Relaxed structures from a DFT study of these cases:
- C on Si's site with added H near the interface of SiO2 on the polar faces of 4H-SiC
- C on Si's site near the interface of SiO2 on the polar faces of 4H-SiC

They can include metastable forms and reference structures, such as a clean host or a free molecule. Learned potentials proposed many of the starting structures, and made any amorphous part.

A periodic cell (C91H9O63Si120, net moment 1 μB), relaxed in r2SCAN:
283
Lattice="11.0972 0 0 -0.4268 11.089 0 -0.8096 0.6209 25.9901" pbc="T T T"
C 4.049 4.643 0.489
C 4.919 1.64 0.631
C 3.159 7.632 0.616
C 10.834 0.116 0.746
C 7.946 1.047 0.722
C 1.871 2.389 0.74
C 0.959 5.307 0.714
C 6.146 6.869 0.689
C 8.264 9.032 0.691
C 2.303 10.566 0.741
C 9.999 3.057 0.771
C 7.02 3.895 0.765
C 9.171 6.071 0.803
C 0.17 8.294 0.789
C 5.29 9.821 0.771
Si 3.612 2.907 1.213
Si 2.741 5.86 1.156
Si 6.582 2.18 1.334
Si 5.726 5.136 1.281
Si 7.842 7.326 1.342
Si 4.865 8.091 1.322
Si 1.883 8.825 1.329
Si 7.02 10.326 1.258
Si 4.019 11.049 1.345
Si 1.442 0.667 1.358
Si 0.592 3.585 1.368
Si 8.724 4.322 1.378
Si -0.237 6.591 1.423
Si 9.97 9.505 1.363
Si 9.618 1.37 1.48
C 3.605 2.912 3.139
C 2.738 5.852 3.112
C 1.447 0.675 3.236
C 6.579 2.156 3.222
C 0.604 3.615 3.248
C 5.716 5.117 3.182
C 7.864 7.323 3.225
C 4.866 8.078 3.206
C 1.892 8.812 3.218
C 9.988 9.526 3.245
C 7.021 10.316 3.18
C 4.017 11.046 3.226
C 9.585 1.393 3.316
C 8.723 4.36 3.251
C -0.233 6.577 3.277
Si 6.157 0.434 3.846
Si 3.159 1.196 3.822
Si 5.295 3.392 3.829
Si 2.325 4.136 3.806
Si 7.426 5.597 3.844
Si 4.437 6.345 3.813
Si 1.485 7.08 3.84
Si 6.581 8.575 3.828
Si 0.192 1.903 3.905
Si 8.283 2.636 3.879
Si 10.432 4.85 3.881
Si 9.572 7.81 3.878
Si 3.593 9.313 3.85
Si 0.606 10.034 3.866
Si 8.714 10.755 3.887
C 6.149 0.421 5.743
C 3.143 1.206 5.712
C 5.298 3.385 5.732
C 2.326 4.142 5.721
C 7.431 5.595 5.736
C 4.445 6.348 5.719
C 1.484 7.083 5.738
C 6.583 8.565 5.731
C 3.597 9.318 5.749
C 0.177 1.907 5.781
C 8.28 2.633 5.762
C 10.43 4.856 5.761
C 9.579 7.812 5.76
C 0.61 10.038 5.763
C 8.712 10.757 5.769
Si 3.986 11.069 6.32
Si 1.456 0.682 6.388
Si 9.56 1.397 6.383
Si 6.57 2.139 6.372
Si 3.592 2.912 6.37
Si 0.625 3.636 6.373
Si 8.716 4.361 6.369
Si 5.721 5.112 6.358
Si 2.753 5.856 6.377
Si -0.224 6.583 6.367
Si 7.864 7.321 6.356
Si 4.876 8.073 6.359
Si 1.899 8.807 6.383
Si 10.002 9.534 6.396
Si 7.002 10.279 6.385
C 8.728 4.347 8.249
C 5.732 5.091 8.243
C -0.207 6.581 8.246
C 7.885 7.306 8.226
C 4.879 7.998 8.242
C 3.851 11.196 8.181
C 1.435 0.69 8.282
C 9.558 1.392 8.259
C 6.569 2.118 8.258
C 3.587 2.926 8.274
C 0.632 3.635 8.254
C 2.754 5.856 8.28
C 1.911 8.806 8.277
C 10.027 9.527 8.282
C 7.073 10.285 8.265
H 4.608 10.472 8.466
Si 6.992 3.846 8.841
Si 9.173 6.099 8.826
Si 7.863 0.913 8.922
Si 4.854 1.712 8.928
Si 1.894 2.413 8.919
Si 10.033 3.102 8.852
Si 4.029 4.628 8.916
Si 1.053 5.349 8.911
Si 6.192 6.805 8.902
Si 3.189 7.573 8.922
Si 0.206 8.298 8.903
Si 8.318 9.015 8.916
Si 2.268 10.544 8.905
Si -0.687 11.267 8.908
Si 5.767 9.334 9.148
C 10.053 3.087 10.716
C 6.99 3.834 10.695
C 9.17 6.109 10.68
C 7.88 0.908 10.838
C 1.908 2.405 10.83
C 4.041 4.604 10.829
C 1.056 5.338 10.824
C 6.174 6.803 10.808
C 3.205 7.564 10.834
C 0.205 8.288 10.798
C 8.319 9.035 10.82
C 2.33 10.519 10.794
C -0.665 11.268 10.805
C 4.882 1.645 10.858
C 5.342 9.749 10.894
Si 8.736 4.346 11.114
Si 1.476 0.672 11.414
Si 5.776 5.071 11.409
Si -0.252 6.554 11.407
Si 7.892 7.287 11.408
Si 1.906 8.794 11.426
Si 10.031 9.536 11.416
Si 9.591 1.418 11.463
Si 6.608 2.152 11.458
Si 3.601 2.895 11.503
Si 0.606 3.617 11.462
Si 2.769 5.837 11.464
Si 4.911 8.022 11.521
Si 7.056 10.27 11.495
Si 4.027 10.989 11.464
C 8.742 4.33 12.839
C 1.483 0.669 13.273
C 5.819 5.064 13.293
C -0.279 6.526 13.312
C 7.909 7.261 13.309
C 1.887 8.79 13.303
C 10.028 9.552 13.287
C 9.591 1.445 13.446
C 6.623 2.164 13.395
C 0.57 3.619 13.418
C 2.788 5.85 13.373
C 4.926 8.036 13.449
C 7.037 10.271 13.371
C 4.027 10.97 13.398
C 3.587 2.911 13.468
Si 7.641 5.426 13.82
Si 8.361 2.869 13.897
Si 10.2 4.784 13.866
Si 1.427 7.065 13.909
Si 9.606 7.807 13.871
Si 0.629 10.038 13.901
Si 6.172 0.419 13.98
Si 3.171 1.137 13.967
Si 0.234 1.867 14.004
Si 5.351 3.397 13.98
Si 4.557 6.279 13.952
Si 6.674 8.514 13.998
Si 3.561 9.208 14.05
Si 8.747 10.772 13.962
Si 2.251 4.186 14.053
C 8.725 4.396 15.166
H 1.267 7.144 15.356
O 9.553 7.941 15.504
O 0.684 10.208 15.548
O 6.04 0.426 15.596
O 2.97 1.02 15.601
O 5.507 3.6 15.616
O 4.789 6.139 15.581
O 7.004 8.557 15.63
O 8.756 10.517 15.594
O 0.441 1.655 15.666
O 1.998 4.47 15.671
O 3.325 8.939 15.668
Si 1.544 0.541 16.234
Si 8.505 9.005 16.159
H 8.707 4.435 16.252
Si 5.183 4.887 16.545
H 10.401 1.746 17.102
Si 2.398 5.118 17.112
O 2.445 6.735 17.11
Si 3.077 8.235 17.126
Si 6.214 0.745 17.156
O 7.446 1.778 17.312
O 3.875 4.546 17.433
O 6.274 5.258 17.673
O 8.769 8.96 17.727
O 4.882 1.457 17.761
O 4.542 8.17 17.795
O 1.235 11.5 17.835
O 6.074 10.403 17.878
O 10.012 1.524 17.96
O 2.086 9.093 18.078
O 1.491 4.566 18.333
Si 8.6 2.149 18.384
O 8.718 3.771 18.519
Si 5.577 9.06 18.645
O 8.947 6.478 18.703
Si 1.475 10.317 18.948
Si 8.392 7.983 18.954
O 6.78 8.062 19.052
Si 4.551 2.208 19.164
O 2.987 2.591 19.297
Si 5.881 5.029 19.272
O 5.482 3.476 19.443
Si 8.701 5.072 19.487
O 0.054 10.016 19.646
Si 1.874 3.693 19.662
H 4.833 5.931 19.738
O 8.145 1.448 19.773
O 4.846 9.541 19.989
O 7.23 5.226 20.148
O 0.522 2.985 20.205
O 2.498 10.655 20.18
O 4.963 1.149 20.304
O 9.045 8.579 20.293
O 9.804 4.867 20.642
Si 4.051 10.751 20.681
Si 10.086 9.696 20.819
O 2.423 4.653 20.878
Si 8.655 1.166 21.275
Si -0.523 3.599 21.298
O 9.244 10.989 21.306
O 9.507 2.477 21.725
O 1.038 6.704 21.747
O -0.228 9.04 22.078
O 7.338 0.929 22.207
Si 1.639 5.254 22.172
O 4.513 10.654 22.232
O 0.401 4.221 22.499
Si 0.186 7.645 22.753
Si 5.611 11.524 23.066
O 9.952 6.807 23.194
O 2.522 5.524 23.502
O 5.205 1.577 23.817
O 1.133 7.917 24.044
O 8.819 4.469 24.087
O 4.097 3.709 24.211
O 9.751 2.04 24.306
O 5.073 5.998 24.3
O 3.926 8.189 24.26
O 6.666 8.255 24.267
O 2.372 10.121 24.32
O 8.697 10.381 24.32
O 6.15 10.665 24.312
O -0.014 11.247 24.318
O 2.608 1.591 24.352
Si 9.577 5.886 24.461
Si 3.671 5.186 24.597
Si 4.062 2.212 24.737
Si 5.311 7.521 24.811
Si 2.431 8.568 24.758
Si 7.306 9.677 24.829
Si 1.485 11.326 24.889
Si 9.618 11.633 24.873
Si 8.784 3.131 25.033
O 7.43 2.15 25.313
O -0.107 5.671 25.274
O 8.535 6.772 25.344
H 0.977 3.024 25.635
H 6.243 4.504 25.66
H -0.659 8.868 25.684
H 4.448 10.451 25.668

A periodic cell (C91H9O63Si120, net moment 1 μB), relaxed in r2SCAN:
283
Lattice="11.0972 0 0 -0.4268 11.089 0 -0.8096 0.6209 25.9901" pbc="T T T"
C 4.063 4.637 0.474
C 4.928 1.635 0.607
C 3.171 7.62 0.599
C 10.842 0.102 0.73
C 7.959 1.035 0.705
C 1.883 2.379 0.728
C 7.038 3.892 0.743
C 0.971 5.296 0.711
C 6.165 6.855 0.666
C 8.28 9.014 0.669
C 5.303 9.809 0.743
C 2.313 10.554 0.717
C 10.013 3.045 0.767
C 9.184 6.059 0.799
C 0.176 8.278 0.769
Si 2.754 5.85 1.148
Si 3.626 2.903 1.194
Si 7.036 10.309 1.227
Si 1.45 0.653 1.335
Si 6.594 2.179 1.302
Si 5.74 5.126 1.268
Si 7.855 7.314 1.331
Si 4.884 8.076 1.292
Si 1.886 8.812 1.299
Si 4.031 11.039 1.307
Si 0.605 3.573 1.366
Si 8.738 4.311 1.373
Si -0.226 6.579 1.418
Si 9.981 9.491 1.351
Si 9.629 1.357 1.472
C 3.621 2.909 3.116
C 2.751 5.841 3.109
C 7.043 10.296 3.143
C 1.452 0.659 3.212
C 6.596 2.161 3.187
C 0.619 3.603 3.248
C 8.736 4.351 3.248
C 5.73 5.109 3.174
C 7.876 7.313 3.217
C 4.888 8.058 3.172
C 1.889 8.797 3.185
C 9.998 9.514 3.238
C 4.033 11.033 3.199
C 9.598 1.382 3.311
C -0.223 6.566 3.274
Si 6.206 0.435 3.777
Si 3.155 1.202 3.772
Si 5.309 3.383 3.812
Si 2.341 4.123 3.806
Si 7.438 5.589 3.841
Si 4.45 6.336 3.806
Si 1.495 7.068 3.835
Si 6.591 8.566 3.809
Si 3.596 9.266 3.784
Si 0.207 1.889 3.904
Si 8.295 2.628 3.874
Si 10.445 4.838 3.88
Si 9.581 7.799 3.874
Si 0.617 10.021 3.85
Si 8.724 10.744 3.88
C 6.212 0.426 5.662
C 3.149 1.202 5.666
C 5.311 3.374 5.725
C 2.347 4.122 5.727
C 7.441 5.592 5.737
C 4.456 6.342 5.719
C 1.492 7.073 5.738
C 6.587 8.563 5.719
C 3.595 9.255 5.67
C 0.199 1.888 5.786
C 8.291 2.627 5.761
C 10.444 4.843 5.763
C 9.584 7.803 5.761
C 0.622 10.026 5.755
C 8.719 10.748 5.768
Si 4.032 11.023 5.91
Si 1.485 0.66 6.394
Si 9.574 1.389 6.383
Si 6.577 2.132 6.37
Si 3.617 2.885 6.378
Si 0.642 3.621 6.379
Si 8.727 4.356 6.369
Si 5.729 5.106 6.355
Si 2.763 5.844 6.378
Si -0.217 6.574 6.368
Si 7.863 7.324 6.358
Si 4.885 8.069 6.363
Si 1.907 8.8 6.381
Si 10.01 9.528 6.392
Si 7.007 10.272 6.387
H 4.062 11.065 7.549
C 8.73 4.354 8.25
C 5.725 5.109 8.245
C -0.212 6.581 8.248
C 7.86 7.332 8.239
C 1.493 0.664 8.295
C 9.575 1.388 8.261
C 6.569 2.116 8.266
C 3.619 2.87 8.292
C 0.647 3.623 8.262
C 2.76 5.843 8.283
C 4.883 8.077 8.272
C 1.916 8.807 8.284
C 10.012 9.535 8.282
C 7 10.28 8.291
C 4.039 11.022 8.682
Si 6.992 3.854 8.845
Si 9.161 6.112 8.833
Si 7.869 0.915 8.929
Si 1.914 2.397 8.938
Si 10.039 3.104 8.858
Si 4.031 4.606 8.925
Si 1.053 5.344 8.917
Si 6.161 6.83 8.895
Si 3.189 7.569 8.93
Si 0.2 8.3 8.908
Si 8.296 9.047 8.909
Si -0.662 11.267 8.915
Si 4.893 1.689 9.048
Si 5.335 9.757 9.022
Si 2.298 10.512 9.012
C 10.05 3.094 10.723
C 6.985 3.846 10.702
C 9.16 6.118 10.686
C 7.872 0.92 10.849
C 4.034 4.61 10.839
C 1.05 5.342 10.831
C 6.164 6.825 10.799
C 3.192 7.572 10.845
C 0.193 8.293 10.804
C 8.298 9.046 10.81
C -0.67 11.276 10.812
C 1.91 2.405 10.852
C 5.328 9.762 10.908
C 2.299 10.515 10.884
C 4.885 1.677 10.953
Si 8.732 4.354 11.122
Si 5.769 5.089 11.409
Si -0.26 6.559 11.412
Si 7.881 7.299 11.405
Si 10.015 9.543 11.415
Si 1.461 0.677 11.455
Si 9.585 1.426 11.472
Si 6.613 2.171 11.5
Si 3.597 2.912 11.547
Si 0.603 3.62 11.474
Si 2.762 5.845 11.474
Si 4.904 8.047 11.511
Si 1.887 8.79 11.466
Si 7.031 10.275 11.486
Si 4.02 10.996 11.522
C 8.737 4.336 12.848
C 1.471 0.682 13.309
C 5.813 5.077 13.295
C -0.287 6.534 13.317
C 7.899 7.271 13.306
C 1.873 8.787 13.338
C 10.017 9.56 13.288
C 6.627 2.176 13.429
C 0.563 3.627 13.432
C 2.779 5.856 13.384
C 4.917 8.045 13.449
C 7.028 10.28 13.37
C 4.017 10.977 13.444
C 9.585 1.454 13.457
C 3.577 2.925 13.504
Si 7.636 5.438 13.823
Si 8.359 2.881 13.917
Si 10.194 4.795 13.874
Si 1.415 7.064 13.932
Si 9.595 7.815 13.871
Si 0.615 10.045 13.922
Si 6.17 0.424 14.002
Si 3.161 1.147 14.002
Si 0.223 1.879 14.027
Si 5.348 3.411 13.998
Si 4.549 6.292 13.957
Si 6.663 8.524 13.998
Si 8.734 10.779 13.965
Si 2.242 4.195 14.073
Si 3.553 9.212 14.072
C 8.724 4.414 15.174
H 1.247 7.12 15.379
O 9.542 7.947 15.504
O 6.051 0.419 15.617
O 2.954 1.031 15.634
O 5.513 3.62 15.631
O 4.78 6.152 15.588
O 6.994 8.561 15.631
O 0.663 10.216 15.57
O 8.745 10.521 15.598
O 0.425 1.669 15.691
O 1.984 4.482 15.688
O 3.32 8.939 15.688
Si 8.493 9.009 16.162
Si 1.526 0.55 16.257
H 8.707 4.459 16.26
Si 5.178 4.906 16.558
H 10.404 1.757 17.114
Si 2.391 5.127 17.127
O 2.437 6.743 17.134
Si 3.076 8.238 17.145
Si 6.22 0.744 17.174
O 7.446 1.784 17.322
O 3.87 4.558 17.442
O 6.267 5.278 17.688
O 8.757 8.96 17.73
O 4.885 1.454 17.774
O 4.543 8.169 17.808
O 6.081 10.404 17.9
O 1.222 11.507 17.857
O 10.012 1.532 17.971
O 2.091 9.103 18.097
O 1.485 4.567 18.346
Si 8.601 2.156 18.391
O 8.717 3.778 18.524
O 8.945 6.482 18.711
Si 5.574 9.061 18.66
Si 8.387 7.986 18.961
Si 1.472 10.324 18.964
O 6.776 8.062 19.071
Si 4.553 2.211 19.172
O 2.989 2.592 19.3
Si 5.88 5.036 19.285
O 5.484 3.48 19.447
Si 8.701 5.077 19.494
Si 1.875 3.691 19.668
O 0.052 10.012 19.655
O 8.144 1.454 19.779
H 4.832 5.932 19.762
O 4.835 9.544 19.999
O 0.524 2.982 20.215
O 7.231 5.227 20.159
O 2.491 10.666 20.199
O 4.961 1.155 20.317
O 9.04 8.584 20.299
O 9.808 4.871 20.645
Si 4.046 10.756 20.692
Si 10.083 9.697 20.826
O 2.428 4.651 20.882
Si 8.659 1.17 21.277
Si -0.521 3.602 21.303
O 9.248 10.995 21.311
O 9.506 2.483 21.729
O 1.038 6.704 21.736
O -0.233 9.039 22.083
O 7.344 0.927 22.209
Si 1.642 5.258 22.17
O 4.514 10.654 22.241
O 0.404 4.226 22.503
Si 0.187 7.641 22.747
Si 5.62 11.521 23.066
O 9.957 6.801 23.191
O 2.526 5.537 23.496
O 5.224 1.58 23.817
O 1.137 7.908 24.036
O 8.833 4.459 24.081
O 4.082 3.702 24.183
O 3.938 8.173 24.244
O 6.679 8.244 24.24
O 2.617 1.575 24.325
O 9.774 2.034 24.298
O 5.086 5.982 24.278
O 2.384 10.106 24.3
O 8.707 10.372 24.298
O 6.161 10.654 24.306
O -0.006 11.231 24.299
Si 9.586 5.877 24.457
Si 3.678 5.182 24.581
Si 4.063 2.208 24.717
Si 2.442 8.553 24.741
Si 5.327 7.505 24.788
Si 7.32 9.661 24.809
Si 1.496 11.311 24.865
Si 9.629 11.621 24.857
Si 8.803 3.121 25.026
O 7.453 2.137 25.299
O -0.098 5.664 25.272
O 8.539 6.758 25.339
H 0.983 3.021 25.623
H 6.27 4.52 25.638
H 4.462 10.436 25.64
H -0.67 8.844 25.665

A periodic cell (C91H9O63Si120, charge +1), relaxed in r2SCAN:
283
Lattice="11.0972 0 0 -0.4268 11.089 0 -0.8096 0.6209 25.9901" pbc="T T T"
C 4.067 4.64 0.491
C 4.937 1.641 0.632
C 3.176 7.63 0.613
C 10.855 0.117 0.748
C 7.965 1.045 0.723
C 1.891 2.39 0.743
C 0.976 5.306 0.712
C 6.164 6.867 0.685
C 8.28 9.031 0.687
C 2.322 10.567 0.741
C 10.017 3.055 0.773
C 7.038 3.894 0.765
C 9.187 6.071 0.801
C 0.188 8.294 0.789
C 5.308 9.821 0.768
Si 2.76 5.857 1.146
Si 3.631 2.905 1.214
Si 6.6 2.18 1.331
Si 5.743 5.134 1.276
Si 7.858 7.325 1.335
Si 4.885 8.088 1.309
Si 1.902 8.825 1.317
Si 7.039 10.326 1.251
Si 4.039 11.051 1.337
Si 1.463 0.67 1.353
Si 0.609 3.585 1.365
Si 8.743 4.321 1.375
Si -0.222 6.589 1.415
Si 9.984 9.504 1.353
Si 9.637 1.369 1.478
C 2.758 5.846 3.111
C 1.473 0.68 3.241
C 6.6 2.157 3.223
C 3.625 2.905 3.15
C 5.734 5.116 3.184
C 7.88 7.323 3.224
C 4.887 8.074 3.2
C 1.91 8.813 3.221
C 10 9.525 3.242
C 7.039 10.315 3.18
C 4.042 11.046 3.223
C 9.606 1.392 3.319
C 0.624 3.616 3.25
C 8.741 4.361 3.253
C -0.218 6.576 3.275
Si 6.18 0.436 3.844
Si 3.19 1.187 3.836
Si 5.316 3.392 3.829
Si 2.345 4.13 3.806
Si 7.443 5.598 3.843
Si 4.456 6.344 3.807
Si 1.501 7.067 3.813
Si 6.599 8.575 3.823
Si 3.628 9.317 3.821
Si 0.61 10.044 3.834
Si 0.212 1.905 3.904
Si 8.303 2.637 3.877
Si 10.449 4.848 3.878
Si 9.584 7.808 3.872
Si 8.728 10.757 3.884
C 6.179 0.423 5.742
C 3.189 1.179 5.746
C 5.318 3.384 5.735
C 2.347 4.134 5.728
C 7.448 5.598 5.739
C 4.461 6.347 5.72
C 1.499 7.086 5.729
C 6.592 8.568 5.732
C 3.634 9.319 5.735
C 0.607 10.057 5.749
C 0.203 1.907 5.784
C 8.303 2.635 5.762
C 10.45 4.858 5.764
C 9.587 7.812 5.762
C 8.729 10.757 5.772
Si 1.919 8.858 6.163
Si 1.485 0.692 6.39
Si 9.582 1.4 6.382
Si 6.593 2.143 6.372
Si 3.62 2.9 6.379
Si 0.644 3.636 6.378
Si 8.732 4.363 6.369
Si 5.738 5.111 6.357
Si 2.781 5.843 6.375
Si -0.225 6.584 6.366
Si 7.866 7.327 6.36
Si 4.895 8.06 6.369
Si 10.002 9.53 6.396
Si 7.019 10.281 6.391
Si 4.051 11.046 6.376
H 1.767 7.92 7.608
C 8.735 4.355 8.248
C 5.731 5.11 8.244
C 7.868 7.331 8.239
C 1.481 0.659 8.28
C 9.582 1.391 8.256
C 6.585 2.124 8.257
C 3.617 2.882 8.281
C 0.65 3.627 8.259
C 2.767 5.847 8.287
C -0.208 6.585 8.252
C 4.894 8.063 8.271
C 1.895 8.743 8.345
C 10.01 9.536 8.285
C 7.017 10.281 8.285
C 4.039 11.011 8.273
Si 6.997 3.854 8.844
Si 9.161 6.106 8.836
Si 7.878 0.918 8.921
Si 4.888 1.652 8.942
Si 1.915 2.4 8.929
Si 10.042 3.105 8.857
Si 4.042 4.599 8.925
Si 1.057 5.341 8.928
Si 6.177 6.824 8.899
Si 8.29 9.045 8.913
Si 5.319 9.782 8.93
Si 2.345 10.543 8.899
Si -0.667 11.267 8.916
Si 3.255 7.526 8.997
Si 0.134 8.292 8.968
C 10.054 3.091 10.718
C 6.987 3.842 10.694
C 9.165 6.113 10.685
C 7.881 0.918 10.831
C 1.91 2.4 10.832
C 4.041 4.601 10.832
C 1.056 5.339 10.834
C 6.171 6.824 10.796
C 0.184 8.287 10.828
C 8.296 9.041 10.807
C 5.314 9.777 10.832
C 2.326 10.502 10.782
C -0.668 11.268 10.805
C 4.881 1.641 10.868
C 3.207 7.554 10.864
Si 8.733 4.347 11.119
Si 1.472 0.666 11.415
Si 5.775 5.085 11.407
Si -0.261 6.546 11.43
Si 7.886 7.294 11.409
Si 1.897 8.788 11.443
Si 10.006 9.544 11.427
Si 9.588 1.423 11.468
Si 6.608 2.158 11.464
Si 3.604 2.892 11.513
Si 0.606 3.613 11.472
Si 2.769 5.826 11.487
Si 4.918 8.056 11.497
Si 7.023 10.277 11.457
Si 4.025 10.988 11.485
C 8.741 4.333 12.842
C 1.481 0.667 13.269
C 5.817 5.074 13.284
C -0.285 6.525 13.325
C 7.903 7.265 13.304
C 1.88 8.79 13.309
C 10.015 9.555 13.288
C 7.022 10.275 13.343
C 9.587 1.447 13.442
C 6.62 2.17 13.393
C 0.568 3.618 13.421
C 2.786 5.85 13.384
C 4.925 8.049 13.428
C 4.019 10.971 13.403
C 3.585 2.913 13.471
Si 7.638 5.431 13.82
Si 8.356 2.872 13.901
Si 10.196 4.782 13.876
Si 4.56 6.291 13.949
Si 1.423 7.065 13.922
Si 9.596 7.81 13.877
Si 0.619 10.04 13.906
Si 6.168 0.422 13.979
Si 3.166 1.139 13.973
Si 0.23 1.866 14.006
Si 5.349 3.405 13.98
Si 6.667 8.523 13.99
Si 8.729 10.775 13.954
Si 2.248 4.185 14.066
Si 3.559 9.21 14.054
C 8.719 4.397 15.169
H 1.261 7.149 15.367
O 9.54 7.949 15.505
O 0.674 10.21 15.549
O 6.045 0.427 15.592
O 2.964 1.018 15.602
O 5.512 3.617 15.61
O 4.8 6.156 15.573
O 6.993 8.564 15.619
O 8.734 10.523 15.584
O 0.439 1.655 15.662
O 1.989 4.47 15.678
O 3.326 8.934 15.665
Si 1.539 0.542 16.241
Si 8.49 9.013 16.161
H 8.697 4.436 16.255
Si 5.188 4.903 16.545
H 10.405 1.762 17.109
Si 2.397 5.123 17.119
O 2.444 6.739 17.106
Si 3.081 8.236 17.131
Si 6.22 0.742 17.157
O 7.449 1.778 17.309
O 3.878 4.556 17.423
O 6.278 5.272 17.67
O 8.759 8.966 17.726
O 4.885 1.45 17.757
O 4.546 8.169 17.794
O 1.233 11.504 17.838
O 6.081 10.397 17.871
O 10.012 1.523 17.96
O 2.091 9.101 18.075
O 1.496 4.57 18.341
Si 8.602 2.152 18.384
O 8.723 3.774 18.511
Si 5.58 9.059 18.646
O 8.953 6.481 18.7
Si 8.393 7.984 18.956
Si 1.479 10.321 18.952
O 6.781 8.059 19.056
Si 4.559 2.209 19.159
O 2.996 2.593 19.291
Si 5.889 5.032 19.27
O 5.494 3.476 19.425
Si 8.708 5.074 19.483
O 0.058 10.016 19.645
Si 1.883 3.692 19.666
H 4.838 5.928 19.74
O 8.148 1.453 19.774
O 4.849 9.545 19.987
O 7.238 5.226 20.145
O 0.531 2.982 20.21
O 2.502 10.661 20.182
O 4.971 1.153 20.304
O 9.049 8.582 20.293
O 9.813 4.868 20.636
Si 4.056 10.756 20.679
Si 10.09 9.698 20.818
O 2.434 4.649 20.884
Si 8.664 1.17 21.273
Si -0.516 3.6 21.296
O 9.251 10.992 21.308
O 9.513 2.48 21.728
O 1.055 6.707 21.747
O -0.221 9.043 22.077
O 7.35 0.929 22.21
Si 1.648 5.254 22.172
O 4.518 10.656 22.232
O 0.405 4.227 22.5
Si 0.199 7.649 22.747
Si 5.622 11.521 23.061
O 9.968 6.808 23.193
O 2.53 5.522 23.507
O 5.224 1.571 23.826
O 1.144 7.922 24.044
O 8.83 4.471 24.093
O 4.116 3.708 24.212
O 9.773 2.043 24.309
O 5.089 5.994 24.301
O 3.943 8.187 24.259
O 6.687 8.249 24.266
O 2.396 10.123 24.323
O 8.714 10.381 24.322
O 6.162 10.658 24.308
O 0.003 11.242 24.32
O 2.622 1.595 24.356
Si 9.594 5.886 24.456
Si 3.684 5.184 24.59
Si 4.079 2.212 24.733
Si 2.447 8.566 24.747
Si 5.329 7.518 24.802
Si 7.321 9.675 24.82
Si 1.504 11.326 24.883
Si 9.636 11.634 24.868
Si 8.801 3.13 25.031
O 7.45 2.146 25.317
O -0.091 5.665 25.275
O 8.558 6.776 25.346
H 0.999 3.026 25.637
H 6.26 4.504 25.66
H -0.64 8.866 25.683
H 4.469 10.452 25.665
